Relaxed structures from a DFT study of Mo(HF)(NH)F5 adsorbed on Mo/N-terminated β-Mo2N(001)

They can include metastable forms and reference structures, such as a clean host or a free molecule. Learned potentials proposed many of the starting structures, and made any amorphous part.

A slab (F6H2Mo73N37), relaxed in rev-vdW-DF2 with the first 72 atoms held:
118
Lattice="12.0037 0 0 -3.0009 9.0027 0 0 0 27.5" pbc="T T F"
Mo 1.511 1.5 6
Mo 7.512 1.5 6
Mo -1.49 4.501 6
Mo 4.511 4.501 6
Mo 1.51 7.502 6
Mo 7.512 7.502 6
N 0.01 0 6.094
N 6.012 0 6.094
N 3.011 3.001 6.094
N 9.013 3.001 6.094
N 0.01 6.002 6.094
N 6.012 6.002 6.094
Mo 4.511 1.5 6.189
Mo 10.513 1.5 6.189
Mo 1.511 4.501 6.189
Mo 7.512 4.501 6.189
Mo -1.49 7.502 6.189
Mo 4.511 7.502 6.189
Mo 3.011 0 7.997
Mo 9.013 0 7.997
Mo 0.01 3.001 7.997
Mo 6.012 3.001 7.997
Mo 3.011 6.002 7.997
Mo 9.013 6.002 7.997
N 1.511 1.5 8.091
N 7.512 1.5 8.091
N -1.49 4.501 8.091
N 4.511 4.501 8.091
N 1.51 7.502 8.091
N 7.512 7.502 8.091
Mo 0.01 0 8.185
Mo 6.012 0 8.185
Mo 3.011 3.001 8.185
Mo 9.013 3.001 8.185
Mo 0.01 6.002 8.185
Mo 6.012 6.002 8.185
Mo 4.511 1.5 9.993
Mo 10.513 1.5 9.993
Mo 1.511 4.501 9.993
Mo 7.512 4.501 9.993
Mo -1.49 7.502 9.993
Mo 4.511 7.502 9.993
N 3.011 0 10.088
N 9.013 0 10.088
N 0.01 3.001 10.088
N 6.012 3.001 10.088
N 3.011 6.002 10.088
N 9.013 6.002 10.088
Mo 1.511 1.5 10.182
Mo 7.512 1.5 10.182
Mo -1.49 4.501 10.182
Mo 4.511 4.501 10.182
Mo 1.51 7.502 10.182
Mo 7.512 7.502 10.182
Mo 0.01 0 11.99
Mo 6.012 0 11.99
Mo 3.011 3.001 11.99
Mo 9.013 3.001 11.99
Mo 0.01 6.002 11.99
Mo 6.012 6.002 11.99
N 4.511 1.5 12.084
N 10.513 1.5 12.084
N 1.511 4.501 12.084
N 7.512 4.501 12.084
N -1.49 7.502 12.084
N 4.511 7.502 12.084
Mo 3.011 0 12.178
Mo 9.013 0 12.178
Mo 0.01 3.001 12.178
Mo 6.012 3.001 12.178
Mo 3.011 6.002 12.178
Mo 9.013 6.002 12.178
N 9.023 2.998 14.035
Mo -1.485 4.485 14.024
N 0.01 6.003 14.028
N 6.005 6.008 14.036
N -2.979 8.987 14.049
N 6.002 0.021 14.059
N 3.008 3.006 14.053
Mo 4.522 4.518 14.147
Mo 7.473 7.511 14.12
Mo 1.523 1.485 14.154
Mo 7.526 1.533 14.161
Mo 7.501 4.492 14.25
Mo 1.48 7.495 14.163
Mo 4.48 1.479 14.262
Mo 10.514 1.472 14.258
Mo 1.503 4.511 14.275
Mo -1.434 7.525 14.268
Mo 4.507 7.525 14.254
Mo 0.021 0.013 16.034
Mo 3.022 0.019 15.971
Mo 0.003 3.015 15.965
Mo 2.983 2.979 16.039
Mo 3.031 6.012 15.96
Mo 9.003 5.961 16.038
Mo 3.016 8.967 16.041
Mo 6.011 8.999 15.962
Mo 6.022 3.043 16.081
Mo 8.888 3.004 16.105
N -1.471 4.482 16.09
Mo 6.083 5.944 16.114
Mo 0.078 6.023 16.099
N 7.488 7.562 16.241
N 7.478 1.435 16.292
N 1.519 1.478 16.33
N 4.447 4.513 16.262
N 1.524 7.525 16.338
F 6.058 3.063 18.144
F 0.064 3.329 18.127
Mo 7.576 4.566 18.05
F 0.094 5.655 18.147
N 8.932 5.822 18.064
F 8.901 3.008 18.179
H 0.063 4.397 18.246
F 6.046 5.908 18.197
H 9.533 6.199 18.807
F 7.511 4.484 19.962

A slab (F6H2Mo73N37, net moment 1.1 μB), relaxed in rev-vdW-DF2 with the first 72 atoms held:
118
Lattice="12.0037 0 0 -3.0009 9.0027 0 0 0 27.5" pbc="T T F"
Mo 1.511 1.5 6
Mo 7.512 1.5 6
Mo -1.49 4.501 6
Mo 4.511 4.501 6
Mo 1.51 7.502 6
Mo 7.512 7.502 6
N 0.01 0 6.094
N 6.012 0 6.094
N 3.011 3.001 6.094
N 9.013 3.001 6.094
N 0.01 6.002 6.094
N 6.012 6.002 6.094
Mo 4.511 1.5 6.189
Mo 10.513 1.5 6.189
Mo 1.511 4.501 6.189
Mo 7.512 4.501 6.189
Mo -1.49 7.502 6.189
Mo 4.511 7.502 6.189
Mo 3.011 0 7.997
Mo 9.013 0 7.997
Mo 0.01 3.001 7.997
Mo 6.012 3.001 7.997
Mo 3.011 6.002 7.997
Mo 9.013 6.002 7.997
N 1.511 1.5 8.091
N 7.512 1.5 8.091
N -1.49 4.501 8.091
N 4.511 4.501 8.091
N 1.51 7.502 8.091
N 7.512 7.502 8.091
Mo 0.01 0 8.185
Mo 6.012 0 8.185
Mo 3.011 3.001 8.185
Mo 9.013 3.001 8.185
Mo 0.01 6.002 8.185
Mo 6.012 6.002 8.185
Mo 4.511 1.5 9.993
Mo 10.513 1.5 9.993
Mo 1.511 4.501 9.993
Mo 7.512 4.501 9.993
Mo -1.49 7.502 9.993
Mo 4.511 7.502 9.993
N 3.011 0 10.088
N 9.013 0 10.088
N 0.01 3.001 10.088
N 6.012 3.001 10.088
N 3.011 6.002 10.088
N 9.013 6.002 10.088
Mo 1.511 1.5 10.182
Mo 7.512 1.5 10.182
Mo -1.49 4.501 10.182
Mo 4.511 4.501 10.182
Mo 1.51 7.502 10.182
Mo 7.512 7.502 10.182
Mo 0.01 0 11.99
Mo 6.012 0 11.99
Mo 3.011 3.001 11.99
Mo 9.013 3.001 11.99
Mo 0.01 6.002 11.99
Mo 6.012 6.002 11.99
N 4.511 1.5 12.084
N 10.513 1.5 12.084
N 1.511 4.501 12.084
N 7.512 4.501 12.084
N -1.49 7.502 12.084
N 4.511 7.502 12.084
Mo 3.011 0 12.178
Mo 9.013 0 12.178
Mo 0.01 3.001 12.178
Mo 6.012 3.001 12.178
Mo 3.011 6.002 12.178
Mo 9.013 6.002 12.178
N 6.019 0.004 14.026
N 0.007 6.004 14.037
Mo 1.519 7.51 14.002
Mo 1.497 1.516 14.148
N 3.009 3.004 14.055
N 9.014 3 14.081
N 6.016 6 14.062
N -2.993 9.002 14.062
Mo 7.49 1.474 14.19
Mo -1.474 4.522 14.182
Mo 4.527 4.485 14.15
Mo 7.512 7.503 14.17
Mo 4.52 1.498 14.277
Mo 10.513 1.505 14.269
Mo 1.498 4.507 14.281
Mo 7.513 4.496 14.27
Mo -1.486 7.493 14.274
Mo 4.508 7.508 14.273
Mo 9.03 0.001 15.978
Mo -0.001 2.979 15.977
Mo 3.015 2.995 16.042
Mo 6.015 3.015 15.981
Mo 2.999 6.002 15.959
Mo 8.99 5.995 15.974
Mo 0.007 8.987 15.961
Mo 12.001 0.003 16.052
Mo 6.064 0.055 16.146
Mo 9.019 3.009 16.071
Mo -0.027 5.964 16.093
Mo 6.02 6.005 16.051
N 1.512 7.503 16.051
N 1.497 1.515 16.307
N 4.525 4.487 16.307
N 7.557 1.534 16.361
N 10.49 4.49 16.355
N 7.514 7.503 16.35
F 2.801 6.121 18.001
F 0.12 8.776 18.002
F 0.309 6.3 18.175
N 2.813 8.828 18.154
H 6.373 0.382 18.822
Mo 1.631 7.626 19.014
F 2.933 7.063 20.333
F 1.004 8.793 20.341
F 0.798 5.936 20.834
H 1.69 6.143 21.105

A slab (F6H2Mo73N37), relaxed in rev-vdW-DF2 with the first 72 atoms held:
118
Lattice="12.0037 0 0 -3.0009 9.0027 0 0 0 27.5" pbc="T T F"
Mo 1.511 1.5 6
Mo 7.512 1.5 6
Mo -1.49 4.501 6
Mo 4.511 4.501 6
Mo 1.51 7.502 6
Mo 7.512 7.502 6
N 0.01 0 6.094
N 6.012 0 6.094
N 3.011 3.001 6.094
N 9.013 3.001 6.094
N 0.01 6.002 6.094
N 6.012 6.002 6.094
Mo 4.511 1.5 6.189
Mo 10.513 1.5 6.189
Mo 1.511 4.501 6.189
Mo 7.512 4.501 6.189
Mo -1.49 7.502 6.189
Mo 4.511 7.502 6.189
Mo 3.011 0 7.997
Mo 9.013 0 7.997
Mo 0.01 3.001 7.997
Mo 6.012 3.001 7.997
Mo 3.011 6.002 7.997
Mo 9.013 6.002 7.997
N 1.511 1.5 8.091
N 7.512 1.5 8.091
N -1.49 4.501 8.091
N 4.511 4.501 8.091
N 1.51 7.502 8.091
N 7.512 7.502 8.091
Mo 0.01 0 8.185
Mo 6.012 0 8.185
Mo 3.011 3.001 8.185
Mo 9.013 3.001 8.185
Mo 0.01 6.002 8.185
Mo 6.012 6.002 8.185
Mo 4.511 1.5 9.993
Mo 10.513 1.5 9.993
Mo 1.511 4.501 9.993
Mo 7.512 4.501 9.993
Mo -1.49 7.502 9.993
Mo 4.511 7.502 9.993
N 3.011 0 10.088
N 9.013 0 10.088
N 0.01 3.001 10.088
N 6.012 3.001 10.088
N 3.011 6.002 10.088
N 9.013 6.002 10.088
Mo 1.511 1.5 10.182
Mo 7.512 1.5 10.182
Mo -1.49 4.501 10.182
Mo 4.511 4.501 10.182
Mo 1.51 7.502 10.182
Mo 7.512 7.502 10.182
Mo 0.01 0 11.99
Mo 6.012 0 11.99
Mo 3.011 3.001 11.99
Mo 9.013 3.001 11.99
Mo 0.01 6.002 11.99
Mo 6.012 6.002 11.99
N 4.511 1.5 12.084
N 10.513 1.5 12.084
N 1.511 4.501 12.084
N 7.512 4.501 12.084
N -1.49 7.502 12.084
N 4.511 7.502 12.084
Mo 3.011 0 12.178
Mo 9.013 0 12.178
Mo 0.01 3.001 12.178
Mo 6.012 3.001 12.178
Mo 3.011 6.002 12.178
Mo 9.013 6.002 12.178
N 6.015 0.001 14.028
Mo 7.516 1.509 14.03
N 9.009 3.003 14.026
N -2.984 8.999 14.037
N 3.014 2.998 14.052
Mo 10.495 4.476 14.148
N 0.022 5.989 14.055
N 6 6.017 14.05
Mo 7.535 7.511 14.143
Mo 1.498 1.484 14.151
Mo 4.502 4.513 14.155
Mo 1.543 7.511 14.163
Mo 4.516 1.488 14.274
Mo 10.51 1.502 14.259
Mo 1.546 4.527 14.255
Mo 7.509 4.52 14.26
Mo -1.488 7.489 14.254
Mo 4.462 7.479 14.269
Mo 9.043 0.038 16.025
Mo 3.036 3.013 16.038
Mo 6.021 2.977 15.973
Mo -0.002 6.029 16.036
Mo 2.999 5.978 15.97
Mo 6.006 5.973 16.035
Mo 9.01 6.008 15.96
Mo -0.01 8.988 15.96
Mo 11.951 0.04 16.128
N 7.493 1.482 16.094
Mo -0.004 2.95 16.066
Mo 2.939 8.971 16.095
Mo 9.114 3.005 16.153
N 1.57 1.483 16.265
N 4.502 4.512 16.328
N -1.459 4.565 16.286
N 7.515 7.444 16.259
N 1.491 7.469 16.337
F 9.103 0.02 18.122
F 5.887 0.356 18.147
Mo 10.444 1.541 18.061
F 5.961 2.664 18.119
F 11.939 0.033 18.184
H 5.938 1.557 18.238
N 9.116 2.843 18.154
F -0.016 2.855 18.167
H 8.627 3.218 18.975
F 10.479 1.473 19.979

A slab (F6H2Mo73N37, net moment 1 μB), relaxed in rev-vdW-DF2 with the first 72 atoms held:
118
Lattice="12.0037 0 0 -3.0009 9.0027 0 0 0 27.5" pbc="T T F"
Mo 1.511 1.5 6
Mo 7.512 1.5 6
Mo -1.49 4.501 6
Mo 4.511 4.501 6
Mo 1.51 7.502 6
Mo 7.512 7.502 6
N 0.01 0 6.094
N 6.012 0 6.094
N 3.011 3.001 6.094
N 9.013 3.001 6.094
N 0.01 6.002 6.094
N 6.012 6.002 6.094
Mo 4.511 1.5 6.189
Mo 10.513 1.5 6.189
Mo 1.511 4.501 6.189
Mo 7.512 4.501 6.189
Mo -1.49 7.502 6.189
Mo 4.511 7.502 6.189
Mo 3.011 0 7.997
Mo 9.013 0 7.997
Mo 0.01 3.001 7.997
Mo 6.012 3.001 7.997
Mo 3.011 6.002 7.997
Mo 9.013 6.002 7.997
N 1.511 1.5 8.091
N 7.512 1.5 8.091
N -1.49 4.501 8.091
N 4.511 4.501 8.091
N 1.51 7.502 8.091
N 7.512 7.502 8.091
Mo 0.01 0 8.185
Mo 6.012 0 8.185
Mo 3.011 3.001 8.185
Mo 9.013 3.001 8.185
Mo 0.01 6.002 8.185
Mo 6.012 6.002 8.185
Mo 4.511 1.5 9.993
Mo 10.513 1.5 9.993
Mo 1.511 4.501 9.993
Mo 7.512 4.501 9.993
Mo -1.49 7.502 9.993
Mo 4.511 7.502 9.993
N 3.011 0 10.088
N 9.013 0 10.088
N 0.01 3.001 10.088
N 6.012 3.001 10.088
N 3.011 6.002 10.088
N 9.013 6.002 10.088
Mo 1.511 1.5 10.182
Mo 7.512 1.5 10.182
Mo -1.49 4.501 10.182
Mo 4.511 4.501 10.182
Mo 1.51 7.502 10.182
Mo 7.512 7.502 10.182
Mo 0.01 0 11.99
Mo 6.012 0 11.99
Mo 3.011 3.001 11.99
Mo 9.013 3.001 11.99
Mo 0.01 6.002 11.99
Mo 6.012 6.002 11.99
N 4.511 1.5 12.084
N 10.513 1.5 12.084
N 1.511 4.501 12.084
N 7.512 4.501 12.084
N -1.49 7.502 12.084
N 4.511 7.502 12.084
Mo 3.011 0 12.178
Mo 9.013 0 12.178
Mo 0.01 3.001 12.178
Mo 6.012 3.001 12.178
Mo 3.011 6.002 12.178
Mo 9.013 6.002 12.178
N 0.01 0.001 14.025
Mo 1.513 1.498 14.004
N 3.012 3.001 14.024
N 6.01 0 14.065
N 9.014 3.001 14.068
N 0.009 6.001 14.063
N 6.012 6.003 14.073
Mo 7.514 1.5 14.172
Mo -1.494 4.509 14.169
Mo 4.497 4.482 14.165
Mo 1.522 7.485 14.155
Mo 7.531 7.519 14.167
Mo 4.519 1.531 14.264
Mo 10.523 1.495 14.275
Mo 1.519 4.497 14.281
Mo 7.516 4.506 14.27
Mo -1.524 7.49 14.273
Mo 4.503 7.498 14.267
Mo 2.999 0.017 16.026
Mo 0.028 2.982 15.991
Mo 6.04 3.007 15.97
Mo 3.019 6.03 15.978
Mo 9.006 5.973 15.98
Mo 5.981 8.996 15.966
Mo 6.007 0.018 16.055
N 1.505 1.506 16.05
Mo 9.011 2.993 16.059
Mo 3.06 3.069 16.088
Mo -0.002 6.01 16.053
Mo 6.003 6.009 16.061
Mo 8.946 8.95 16.089
N -1.498 4.506 16.336
N 4.549 4.524 16.331
N 1.531 7.482 16.32
N 7.476 7.476 16.33
N 7.513 1.501 16.354
F 0.086 0.179 18.097
N 2.81 0.229 18.06
F 0.349 2.656 18.141
F 2.809 2.931 18.092
H 0.387 8.618 18.66
Mo 1.649 1.359 19.027
F 2.854 1.933 20.344
F -1.828 9 20.324
F -0.002 2.092 20.805
H 0.215 1.206 21.094

A slab (F6H2Mo73N37), relaxed in rev-vdW-DF2 with the first 72 atoms held:
118
Lattice="12.0037 0 0 -3.0009 9.0027 0 0 0 27.5" pbc="T T F"
Mo 1.511 1.5 6
Mo 7.512 1.5 6
Mo -1.49 4.501 6
Mo 4.511 4.501 6
Mo 1.51 7.502 6
Mo 7.512 7.502 6
N 0.01 0 6.094
N 6.012 0 6.094
N 3.011 3.001 6.094
N 9.013 3.001 6.094
N 0.01 6.002 6.094
N 6.012 6.002 6.094
Mo 4.511 1.5 6.189
Mo 10.513 1.5 6.189
Mo 1.511 4.501 6.189
Mo 7.512 4.501 6.189
Mo -1.49 7.502 6.189
Mo 4.511 7.502 6.189
Mo 3.011 0 7.997
Mo 9.013 0 7.997
Mo 0.01 3.001 7.997
Mo 6.012 3.001 7.997
Mo 3.011 6.002 7.997
Mo 9.013 6.002 7.997
N 1.511 1.5 8.091
N 7.512 1.5 8.091
N -1.49 4.501 8.091
N 4.511 4.501 8.091
N 1.51 7.502 8.091
N 7.512 7.502 8.091
Mo 0.01 0 8.185
Mo 6.012 0 8.185
Mo 3.011 3.001 8.185
Mo 9.013 3.001 8.185
Mo 0.01 6.002 8.185
Mo 6.012 6.002 8.185
Mo 4.511 1.5 9.993
Mo 10.513 1.5 9.993
Mo 1.511 4.501 9.993
Mo 7.512 4.501 9.993
Mo -1.49 7.502 9.993
Mo 4.511 7.502 9.993
N 3.011 0 10.088
N 9.013 0 10.088
N 0.01 3.001 10.088
N 6.012 3.001 10.088
N 3.011 6.002 10.088
N 9.013 6.002 10.088
Mo 1.511 1.5 10.182
Mo 7.512 1.5 10.182
Mo -1.49 4.501 10.182
Mo 4.511 4.501 10.182
Mo 1.51 7.502 10.182
Mo 7.512 7.502 10.182
Mo 0.01 0 11.99
Mo 6.012 0 11.99
Mo 3.011 3.001 11.99
Mo 9.013 3.001 11.99
Mo 0.01 6.002 11.99
Mo 6.012 6.002 11.99
N 4.511 1.5 12.084
N 10.513 1.5 12.084
N 1.511 4.501 12.084
N 7.512 4.501 12.084
N -1.49 7.502 12.084
N 4.511 7.502 12.084
Mo 3.011 0 12.178
Mo 9.013 0 12.178
Mo 0.01 3.001 12.178
Mo 6.012 3.001 12.178
Mo 3.011 6.002 12.178
Mo 9.013 6.002 12.178
N 0.001 0.01 14.041
N 9.001 3.008 14.035
Mo -1.509 4.53 14.025
N 6.03 -0.001 14.053
Mo 1.53 1.472 14.146
N 3.025 2.987 14.052
N -0.003 5.995 14.124
N 6.02 5.996 14.057
Mo 1.516 7.502 14.081
Mo 7.488 7.524 14.132
Mo 7.514 1.518 14.169
Mo 7.447 4.42 14.245
Mo 1.515 4.496 14.246
Mo 4.52 4.492 14.166
Mo -1.437 7.552 14.216
Mo 4.508 1.486 14.267
Mo 10.482 1.484 14.27
Mo 4.526 7.501 14.266
Mo 3.016 0.003 15.945
Mo 0.047 2.99 15.93
Mo 2.997 5.99 15.942
Mo 2.997 3.01 16.035
Mo 5.987 2.998 15.979
Mo 6.022 5.957 16.048
Mo -2.977 8.969 16.022
Mo 3.023 8.977 16.043
Mo 5.987 8.982 15.986
Mo 8.9 2.907 16.083
N 10.449 4.363 16.098
Mo -0.039 6.117 16.227
Mo 9.019 6.064 16.249
N 1.532 7.509 16.233
N 1.533 1.467 16.312
N 4.5 4.492 16.348
N 7.447 7.542 16.309
N 7.429 1.446 16.358
N -1.519 6.868 17.521
F -0.127 3.298 17.997
F 9.247 3.216 18.099
Mo -1.466 4.916 18.109
F 8.56 5.595 18.314
F 0.485 5.697 18.265
H -1.524 7.577 18.269
F -1.416 4.851 20.042
H 10.81 3.302 20.729
F 10.946 2.389 20.948
